Relaxed crystal structures

NaPd2Te3 (P-3m1), relaxed in r2SCAN:
{"group": "P-3m1", "cell": {"a": 7.993, "c": 5.89}, "sites": [["Na", "2d", "1/3", "2/3", 0.3349], ["Pd", "1a", 0, 0, 0], ["Pd", "3e", 0.5, 0, 0], ["Te", "6i", 0.1718, 0.8282, 0.7771]]}

NaPd2Te3 (R-3m), relaxed in r2SCAN:
{"group": "R-3m", "cell": {"a": 7.943, "c": 18.423}, "sites": [["Na", "6c", 0, 0, 0.2145], ["Pd", "3a", 0, 0, 0], ["Pd", "9e", 0.5, 0, 0], ["Te", "18h", 0.1706, 0.8294, 0.0721]]}
